Relaxed structures from a DFT study of a free-standing 0.55 nm thick (0001) film of Pd2Si (P-62m); 3 atomic layers, both faces Pd/Si-terminated and cut 1.75 Å above the next Pd/Si layer

They can include metastable forms, forms that only their symmetry keeps from distorting, and reference structures, such as a clean host or a free molecule. Many lattices were held, and may come from another functional.

A bulk crystal (Pd2Si), relaxed in r2SCAN with the lattice free:
{"group": "P-62m", "cell": {"a": 6.479, "c": 3.504}, "sites": [["Pd", "3f", 0, 0.7353, 0], ["Pd", "3g", 0, 0.3936, 0.5], ["Si", "1b", 0, 0, 0.5], ["Si", "2c", "1/3", "2/3", 0]]}

A bulk crystal (Pd2Si), relaxed in PBEsol with the lattice free:
{"group": "P-62m", "cell": {"a": 6.469, "c": 3.447}, "sites": [["Pd", "3f", 0, 0.7346, 0], ["Pd", "3g", 0, 0.3933, 0.5], ["Si", "1b", 0, 0, 0.5], ["Si", "2c", "1/3", "2/3", 0]]}

A bulk crystal (Pd2Si), relaxed in RPBE with the lattice free:
{"group": "P-62m", "cell": {"a": 6.568, "c": 3.546}, "sites": [["Pd", "3f", 0, 0.7353, 0], ["Pd", "3g", 0, 0.3938, 0.5], ["Si", "1b", 0, 0, 0.5], ["Si", "2c", "1/3", "2/3", 0]]}

A film (9 Pd and 5 Si atoms), relaxed in PBEsol:
14
Lattice="6.4791 0 0 3.2395 5.6111 0 0 0 18.5" pbc="T T F"
Pd 1.76 0 7.564
Pd 5.599 1.524 7.564
Pd 2.359 4.087 7.564
Si 3.24 1.87 7.716
Si 6.479 3.741 7.716
Si 0 0 9.25
Pd 3.967 0 9.25
Pd 1.256 2.175 9.25
Pd 4.496 3.436 9.25
Si 3.24 1.87 10.784
Si 6.479 3.741 10.784
Pd 1.76 0 10.936
Pd 5.599 1.524 10.936
Pd 2.359 4.087 10.936

A film (9 Pd and 5 Si atoms), relaxed in r2SCAN:
14
Lattice="6.4791 0 0 3.2395 5.6111 0 0 0 18.5" pbc="T T F"
Pd 1.767 0 7.528
Pd 5.595 1.531 7.528
Pd 2.356 4.08 7.528
Si 3.24 1.87 7.699
Si 6.479 3.741 7.699
Si 0 0 9.25
Pd 3.975 0 9.25
Pd 1.252 2.169 9.25
Pd 4.492 3.442 9.25
Si 3.24 1.87 10.801
Si 6.479 3.741 10.801
Pd 1.767 0 10.972
Pd 5.595 1.531 10.972
Pd 2.356 4.08 10.972
